Relaxed structures: amorphous Ta66Hf18Sr11Lu5 oxide

A learned potential made each cell by melting and quenching, and DFT then relaxed it at 0 K.

A cell of the glass, with its volume free (Hf6Lu2O68Sr3Ta20), relaxed in r2SCAN+rVV10:
99
Lattice="10.939 0 0 0 10.939 0 0 0 10.939" pbc="T T T"
Lu 0.863 1.876 0.248
O 8.001 6.657 0.176
O 2.593 8.589 0.24
O 6.741 9.171 0.167
Ta 9.725 5.596 0.341
O 9.436 3.768 0.504
O 9.812 8.289 0.519
O 4.618 10.355 0.71
Ta 2.514 10.25 0.934
Ta 8.883 1.768 0.982
O 6.439 4.855 1.038
O 1.682 3.595 1.12
O 8.886 10.804 1.175
O 7.146 2.256 1.365
O 0.331 5.987 1.394
O 4.114 4.358 1.523
Sr 3.013 6.8 1.786
O 5.477 7.352 1.926
O 4.322 1.927 2.047
O 1.941 1.112 2.125
Hf 5.729 9.367 2.115
O 10.318 1.807 2.205
Ta 9.611 9.228 2.159
O 0.626 10.076 2.165
Ta 7.116 6.369 2.265
O 7.858 8.433 2.325
Hf 5.779 3.263 2.43
O 8.985 5.765 2.397
Ta 2.798 2.954 2.452
O 3.468 9.568 2.615
O 6.834 10.891 2.921
O 10.419 7.844 3.226
Ta 10.782 6.006 3.348
O 1.733 5.458 3.426
Ta 0.564 0.658 3.492
O 6.432 4.864 3.526
O 1.462 2.502 3.939
O 9.839 10.403 3.926
O 3.898 3.536 4.038
O 7.136 7.016 4.148
O 6.142 2.197 4.225
O 10.18 4.324 4.247
O 5.342 9.432 4.251
O 2.446 7.983 4.415
Ta 6.276 0.292 4.643
O 4.197 6.139 4.601
Ta 3.364 9.64 4.621
O 1.824 10.756 4.599
O 4.34 0.679 5.025
Ta 5.984 5.928 5.173
O 10.66 1.379 5.307
Ta 0.345 3.336 5.344
Ta 2.319 6.225 5.271
O 0.353 6.534 5.254
O 7.908 0.628 5.633
Ta 4.452 2.607 5.594
O 1.819 4.398 5.889
Ta 9.634 10.488 5.89
O 5.204 4.376 6.307
O 8.412 8.962 6.259
O 7.573 5.235 6.43
O 3.494 9.235 6.448
O 5.774 7.355 6.452
O 0.035 9.52 6.718
O 6.118 10.329 6.692
O 6.023 2.221 6.846
O 3.118 2.324 6.788
O 10.487 3.592 7.037
O 2.753 6.605 7.1
Sr 10.03 7.117 7.3
Ta 6.8 8.629 7.346
Ta 6.789 3.962 7.538
O 9.35 0.466 7.631
Hf 7.254 0.835 7.778
O 0.965 0.676 8.137
Hf 3.394 8.316 8.135
O 8.149 2.74 8.151
Hf 10.378 2.116 8.358
O 7.855 7.466 8.569
O 1.437 8.294 8.694
O 5.32 8.406 8.75
Lu 3.11 1.517 8.8
Ta 0.476 9.883 8.851
O 7.351 9.974 8.877
O 3.509 10.229 8.913
Sr 1.866 5.055 8.978
O 5.709 1.072 9.135
O 6.225 4.74 9.121
O 9.731 9.115 9.109
O 1.073 2.849 9.298
O 10.405 5.827 9.57
O 3.875 3.463 9.703
Hf 5.36 10.202 9.817
O 9.706 1.558 10.204
O 3.821 6.166 10.226
Ta 8.256 8.426 10.207
Ta 4.87 4.727 10.6
O 0.791 10.469 10.603
O 2.768 0.95 10.798

A cell of the glass, with its volume free (Hf5LuO68Sr4Ta21), relaxed in r2SCAN+rVV10:
99
Lattice="11.1677 0 0 0 11.1677 0 0 0 11.1677" pbc="T T T"
O 7.552 1.235 0.018
O 4.763 7.062 0.056
O 2.629 0.554 0.249
Ta 3.261 2.737 0.161
O 6.904 5.044 0.191
O 10.421 5.321 0.433
O 3.614 4.445 0.518
O 10.191 8.619 0.568
O 7.93 7.565 0.762
Ta 6.299 6.572 0.956
Ta 6.112 0.543 1.158
O 2.614 7.992 1.253
O 4.784 1.902 1.426
Ta 9.944 6.894 1.427
O 7.908 10.359 1.488
Sr 1.71 5.233 1.6
O 2.362 2.383 1.885
O 4.785 10.535 1.934
Ta 3.166 0.489 2.237
O 0.35 7.164 2.432
O 1.801 10.411 2.548
O 6.11 6.166 2.723
O 9.884 1.447 2.825
O 6.954 1.067 2.877
O 9.118 6.342 2.962
Ta 8.719 0.137 3.069
Hf 2.067 8.518 3.163
O 9.927 9.796 3.276
O 2.794 6.653 3.568
O 3.299 1.103 3.958
O 1.023 4.72 3.993
O 4.423 4.668 4.068
Sr 0.938 2.159 4.178
O 3.534 9.228 4.41
Sr 5.309 2.333 4.525
Lu 10.659 6.44 4.519
O 5.979 7.908 4.526
Ta 5.813 5.849 4.652
O 0.753 8.458 4.727
O 7.002 4.371 4.905
Ta 2.636 5.299 4.879
Ta 10.453 9.584 5.128
O 8.61 10.906 5.064
O 0.099 0.202 5.349
O 5.778 11.065 5.341
O 9.455 8.017 5.45
Ta 5.09 9.258 5.401
O 2.868 3.507 5.65
O 9.463 5.21 5.756
O 4.157 6.207 5.932
O 7.271 2.011 6.072
O 9.911 2.574 6.33
Ta 8.44 3.758 6.271
O 1.501 6.025 6.324
Ta 7.399 0.153 6.494
O 6.491 6.343 6.471
O 6.891 9.417 6.928
O 1.434 1.825 6.978
O 4.526 8.641 7.109
Hf 10.865 0.859 7.214
O 10.389 9.9 7.168
O 4.722 2.339 7.26
Ta 2.868 2.849 7.441
Sr 8.528 7.165 7.444
Ta 5.003 6.582 7.698
O 8.854 0.657 7.849
O 8.024 4.497 7.95
O 0.255 7.597 8.182
O 4.15 11.005 8.206
O 6.522 0.101 8.33
O 2.419 4.396 8.315
Ta 1.428 6.13 8.284
O 3.202 6.952 8.535
O 5.358 5.024 8.623
Ta 5.613 9.553 8.703
O 0.88 11.075 8.711
O 7.095 2.26 8.846
O 11.012 4.972 8.76
O 6.156 7.643 8.781
Ta 5.218 1.468 8.963
Hf 10.952 9.338 9.05
O 10.531 2.128 9.216
O 3.121 1.901 9.31
O 9.102 8.5 9.381
Hf 6.809 4.089 9.616
Ta 8.724 1.453 9.679
Hf 2.674 10.862 9.663
O 4.039 9.191 9.854
O 1.588 9.094 10.094
O 5.176 2.955 10.233
Ta 10.751 3.867 10.203
O 1.666 6.342 10.34
O 6.764 9.542 10.304
O 9.534 10.887 10.265
O 8.827 3.367 10.407
O 5.127 0.337 10.527
Ta 2.941 7.726 10.64
O 1.245 3.371 10.881
Ta 8.517 9.355 11.008

A cell of the glass, with its volume free (Hf6Lu2O68Sr3Ta20), relaxed in r2SCAN+rVV10:
99
Lattice="11.1497 0 0 0 11.1497 0 0 0 11.1497" pbc="T T T"
O 4.604 5.384 0.033
Ta 9.535 10.95 0.343
O 7.266 4.068 0.404
O 1.731 0.88 0.491
O 4.512 8.107 0.468
Sr 0.362 7.989 0.652
O 1.386 3.685 0.943
O 7.705 10.875 0.887
O 7.277 7.4 1.069
O 9.667 1.525 1.175
O 2.301 9.574 1.218
O 10.848 10.251 1.515
O 5.244 10.588 1.539
O 5.154 3.418 1.753
Ta 4.011 9.127 1.939
Hf 1.488 11.101 2.312
Hf 6.939 3.978 2.392
O 2.974 7.446 2.51
O 7.706 2.099 2.72
O 10.272 3.785 2.803
O 8.181 5.612 2.759
O 2.778 1.7 2.926
O 0.338 1.546 3.049
Hf 1.371 3.416 2.962
Ta 6.878 7.283 2.973
O 10.281 7.551 2.986
Lu 7.009 11.002 2.997
Ta 9.578 1.919 3.195
O 0.861 5.544 3.208
O 5.646 5.684 3.195
O 5.348 8.382 3.185
O 7.908 8.991 3.181
O 3.158 4.549 3.409
Hf 9.98 5.648 3.634
O 3.09 10.269 3.579
O 9.14 0.083 3.706
Ta 2.442 6.388 3.865
Hf 9.812 9.246 3.917
O 0.566 10.032 3.905
O 5.471 0.481 4.286
Ta 3.779 1.136 4.45
O 6.52 3.651 4.388
Ta 4.804 4.555 4.657
O 7.409 7.004 4.834
O 9.439 2.617 5.045
O 1.098 3.498 4.974
O 1.663 7.757 4.99
O 4.074 2.845 5.162
Ta 1.927 9.751 5.349
O 3.682 6.037 5.352
O 9.811 5.125 5.532
O 2.611 0.397 5.722
O 9.472 8.521 5.742
Lu 7.741 3.717 6.152
O 7.119 9.68 6.179
Ta 10.929 3.32 6.258
O 5.674 4.724 6.44
Ta 7.448 7.864 6.518
O 0.486 9.962 6.558
O 7.232 1.71 6.702
O 3.131 9.128 6.696
O 0.145 1.617 6.861
O 5.819 7.412 7.226
O 7.943 5.818 7.295
Sr 2.218 6.801 7.341
Ta 7.228 0.068 7.443
O 0.448 4.722 7.454
O 9.192 10.761 7.527
Ta 10.183 9.06 7.62
O 5.266 10.84 7.559
O 9.357 3.627 7.697
O 10.89 7.221 7.659
Ta 9.846 5.593 7.932
Ta 5.883 5.576 8.184
O 8.464 8.223 8.284
Ta 3.719 10.125 8.355
O 2.258 0.124 8.512
Hf 0.305 0.527 8.484
O 4.069 5.857 8.65
O 6.162 3.948 9.113
O 3.503 8.389 9.123
O 0.067 9.636 9.059
O 7.203 0.357 9.304
O 0.678 2.362 9.434
O 6.73 6.531 9.615
O 9.623 5.623 9.728
O 9.945 0.637 9.891
O 4.353 10.774 10.084
Sr 9.048 3.088 10.208
O 6.533 9.208 10.2
O 3.684 2.899 10.295
Ta 3.728 6.862 10.373
Ta 7.738 7.911 10.452
O 1.977 6.612 10.642
Ta 1.937 2.486 10.795
Ta 6.02 11.087 10.848
O 9.317 8.939 10.908
Ta 5.398 3.637 11.01
O 5.973 1.753 11.054

A cell of the glass, with its volume free (Hf5LuO68Sr4Ta21), relaxed in r2SCAN+rVV10:
99
Lattice="11.1577 0 0 0 11.1577 0 0 0 11.1577" pbc="T T T"
Sr 2.451 6.545 0.067
O 2.344 11.022 0.18
O 0.609 5.035 0.344
Ta 2.556 1.757 0.504
O 6.444 1.861 0.584
Ta 5.718 3.685 0.638
O 10.737 0.428 0.664
O 4.422 5.172 0.749
O 8.402 7.758 0.839
Hf 0.852 9.952 1.136
O 7.917 10.834 1.363
O 1.29 2.639 1.597
O 6.742 5.15 1.65
Ta 10.691 3.826 1.679
O 5.054 9.791 1.842
O 9.661 5.342 1.94
O 9.393 2.531 2.079
O 3.488 1.144 2.181
O 3.321 7.014 2.302
Hf 9.557 0.572 2.374
Ta 4.942 6.17 2.386
Hf 8.12 6.461 2.392
O 5.363 3.148 2.504
O 6.23 7.541 2.574
O 2.152 9.745 2.599
O 10.452 9.807 2.605
Ta 3.817 10.515 2.932
Lu 6.887 9.683 3.06
O 0.037 1.016 3.542
O 0.296 3.949 3.506
O 0.266 7.366 3.463
O 8.571 8.199 3.67
O 5.324 0.447 3.818
O 8.289 0.038 3.944
Ta 4.519 2.208 3.86
O 2.871 3.282 3.88
Ta 1.185 2.344 4.143
O 4.659 5.44 4.055
Sr 1.977 5.891 4.212
Ta 10.607 8.747 4.229
O 7.744 5.833 4.345
O 2.725 0.85 4.625
O 4.014 9.429 4.642
O 0.993 9.56 5.05
O 6.578 8.889 5.164
O 9.053 2.269 5.3
O 5.19 3.062 5.359
Ta 7.812 7.298 5.439
O 9.81 7.464 5.643
Ta 8.448 0.508 5.798
O 0.697 2.597 5.923
O 9.677 10.066 5.854
Ta 2.384 10.512 5.923
Hf 4.941 4.953 6.042
O 6.017 6.78 6.14
Ta 4.76 8.337 6.102
O 6.666 1 6.202
O 3.634 6.712 6.213
O 10.361 4.821 6.541
O 1.038 6.53 6.46
Ta 9.977 3 6.809
O 3.214 4.426 6.897
O 3.063 9.042 6.921
O 4.12 0.338 6.996
O 1.451 0.111 7.267
O 9.746 0.98 7.343
O 8.327 6.509 7.251
Ta 10.376 6.598 7.379
O 7.861 10.469 7.495
O 5.507 9.206 7.617
Ta 5.851 11.104 7.588
O 6.033 4.703 7.701
O 10.872 8.53 7.691
O 8.421 3.492 7.811
Ta 2.348 5.99 7.774
Sr 2.478 2.308 7.866
Ta 9.789 10.061 7.901
O 10.982 2.947 8.539
Ta 7.534 4.957 8.721
O 0.58 6.376 8.852
O 3.169 7.133 8.938
O 1.951 4.492 9.1
O 9.588 5.474 9.124
Sr 1.923 9.427 9.082
O 10.962 10.732 9.23
O 5.872 0.682 9.289
O 8.94 8.902 9.266
O 6.95 6.673 9.6
Ta 0.102 4.564 9.731
O 8.594 0.867 10.032
Hf 10.588 1.387 10.008
O 1.463 1.914 10.107
O 6.865 4.076 10.271
Ta 7.662 8.19 10.366
O 6.485 9.614 10.57
Ta 7.071 0.353 10.89
O 10.243 3.246 10.91
O 4.065 2.76 11.088
O 1.049 8.489 11.131

A cell of the glass, with its volume free (Hf6Lu2O68Sr3Ta20), relaxed in r2SCAN+rVV10:
99
Lattice="11.0893 0 0 0 11.0893 0 0 0 11.0893" pbc="T T T"
Ta 2.11 3.589 0.057
O 2.543 1.906 0.591
O 1.532 7.757 0.624
O 5.645 10.424 0.65
Hf 4.044 0.399 0.715
O 4.437 7.23 0.727
O 2.744 9.892 0.669
O 8.308 4.27 0.916
O 9.872 1.616 0.951
Sr 10.164 7.544 0.994
O 5.454 2.041 1.218
Sr 7.71 0.324 1.437
O 3.202 4.928 1.415
O 5.862 5.345 1.559
Ta 3.083 8.087 1.616
O 0.918 3.734 1.695
Ta 10.675 2.376 2.334
Ta 7.359 4.813 2.501
O 4.333 9.176 2.695
O 3.671 0.685 2.822
O 0.944 1.239 2.996
O 8.743 6.204 2.955
O 6.987 3.089 3.069
Hf 2.144 4.854 3.102
O 10.256 9.015 3.064
O 2.539 7.159 3.209
O 9.696 3.799 3.257
O 0.394 5.858 3.321
Hf 5.233 2.218 3.404
O 3.385 3.178 3.543
O 6.152 0.402 3.604
O 9.464 1.293 3.667
O 7.544 8.549 3.722
Ta 4.591 10.43 4.041
Ta 9.948 5.416 4.248
O 6.461 5.582 4.177
Hf 2.203 1.677 4.448
Ta 9.207 8.775 4.488
O 1.194 3.481 4.659
O 4.577 7.019 4.719
O 2.944 9.559 4.9
O 2.718 5.444 5.106
Hf 6.5 7.451 5.13
O 4.053 0.95 5.196
Ta 2.686 7.744 5.197
O 5.399 3.331 5.25
O 9.548 7.139 5.338
Ta 9.826 0.973 5.416
O 5.595 9.438 5.397
O 8.667 4.512 5.587
Ta 4.845 5.176 5.579
O 9.152 10.355 5.63
O 0.539 0.84 5.729
O 0.944 7.846 5.861
O 11.016 5.293 6.04
Ta 1.774 4.212 6.469
O 7.592 8.411 6.545
O 8.899 2.098 6.669
O 2.424 2.326 6.715
O 6.02 6.042 6.655
O 6.484 0.844 6.848
Lu 4.65 2.194 6.932
O 3.406 7.364 6.939
Ta 6.596 9.961 7.046
O 3.783 4.369 7.062
O 0.138 3.214 7.211
Ta 9.57 4.152 7.156
Hf 11.002 7.073 7.432
O 1.558 5.636 7.768
O 9.564 5.749 8.202
O 9.939 8.669 8.167
Lu 0.946 1.466 8.308
Ta 7.786 1.601 8.325
O 5.444 9.456 8.267
O 7.949 10.689 8.313
O 6.185 2.688 8.403
O 10.04 0.753 8.833
O 8.671 3.453 8.787
Ta 3.064 6.737 8.753
O 1.223 7.779 8.868
O 1.876 10.782 9.074
O 4.896 6.327 9.366
Ta 9.577 10.031 9.407
O 1.212 3.068 9.631
O 3.438 8.386 9.652
O 4.51 1.162 9.897
Ta 1.769 9.267 10.112
O 7.442 1.484 10.222
O 2.665 5.518 10.189
Ta 8.726 5.07 10.297
Ta 5.741 2.499 10.405
O 6.316 4.376 10.392
Sr 6.169 8.509 10.376
O 4.039 3.589 10.491
O 8.036 6.728 10.59
O 11.008 9.561 10.598
O 10.411 5.399 10.812
O 8.4 9.665 10.776
Ta 4.698 5.368 11.03

A cell of the glass, with its volume free (Hf6LuO69Sr3Ta21), relaxed in r2SCAN+rVV10:
100
Lattice="11.236 0 0 0 11.236 0 0 0 11.236" pbc="T T T"
O 2.221 3.198 0.026
O 8.538 10.417 0.045
Hf 1.624 5.254 0.092
O 10.816 8.125 0.332
O 5.288 10.129 0.44
Ta 5.535 0.742 0.544
O 0.002 4.017 0.525
O 6.589 6.881 0.474
O 2.011 9.7 0.472
O 8.05 3.61 0.648
O 3.678 5.162 0.944
O 4.129 7.945 1.114
O 5.232 2.734 1.186
O 10.452 1.748 1.261
O 9.441 5.795 1.391
Ta 3.675 9.717 1.57
O 3.899 0.499 1.666
O 7.131 1.041 1.735
Ta 4.986 6.345 1.721
Ta 0.468 9.073 1.67
O 1.136 6.267 1.809
O 10.655 10.529 1.809
Ta 8.686 10.948 1.891
Ta 6.925 3.273 2.148
O 6.361 5 2.249
Ta 10.764 6.168 2.676
O 8.09 9.613 2.849
O 2.017 9.159 2.854
Ta 10.194 2.32 2.988
O 10.708 8.04 3.018
Sr 3.58 2.348 3.242
O 8.514 3.168 3.249
O 10.919 4.165 3.164
O 4.23 9.687 3.402
O 9.318 0.718 3.522
O 4.717 6.694 3.454
O 5.921 2.913 3.943
O 2.352 4.377 3.867
O 0.435 2.125 4.3
O 11.099 5.966 4.617
Ta 2.702 9.605 4.676
Ta 0.898 4.116 4.826
O 1.066 10.676 4.876
O 3.31 0.412 5.183
Sr 8.857 10.349 5.21
O 6.527 10.975 5.226
O 1.829 8.091 5.382
Ta 5.976 3.571 5.731
O 7.256 5.076 5.711
Sr 5.325 7.105 5.767
O 4.451 4.496 5.893
O 7.48 8.374 6.003
O 4.149 9.355 6.004
Ta 1.299 0.925 6.052
O 1.965 2.747 6.073
Ta 5.03 11.103 6.164
Hf 0.347 7.093 6.283
O 5.364 1.88 6.444
O 1.103 5.126 6.49
O 10.222 8.647 6.512
O 10.737 0.958 6.59
O 9.527 3.718 6.966
O 9.562 6.319 7.028
Ta 8.208 4.98 7.404
O 3.444 6.463 7.371
Ta 8.6 8.092 7.412
Lu 2.874 4.294 7.496
O 1.922 0.083 7.664
O 6.806 3.579 7.654
O 7.114 6.696 8.009
O 5.411 11.164 8.007
Hf 10.111 2.185 8.084
O 8.138 1.376 8.18
O 1.048 7.3 8.188
O 8.275 9.847 8.245
Hf 5.92 1.795 8.552
O 4.315 3.128 8.6
O 0.722 2.691 8.751
Ta 3.094 7.182 9.043
O 3.162 9.13 9.1
O 9.302 7.738 9.315
O 0.295 9.545 9.375
Ta 1.856 10.469 9.403
O 8.322 5.197 9.528
Ta 8.508 11.194 9.53
O 10.261 0.63 9.578
O 2.88 5.124 9.597
O 4.925 7.121 9.573
Ta 11.09 7.603 9.756
O 9.772 3.035 9.973
Ta 6.554 6.255 9.977
O 10.989 5.716 10.133
O 6.911 0.893 10.248
O 4.603 1.518 10.294
O 5.799 4.63 10.289
O 1.735 0.692 10.53
Hf 4.1 3.523 10.609
O 1.832 7.177 10.571
Hf 0.447 2.221 10.699
Ta 9.478 4.579 11.026
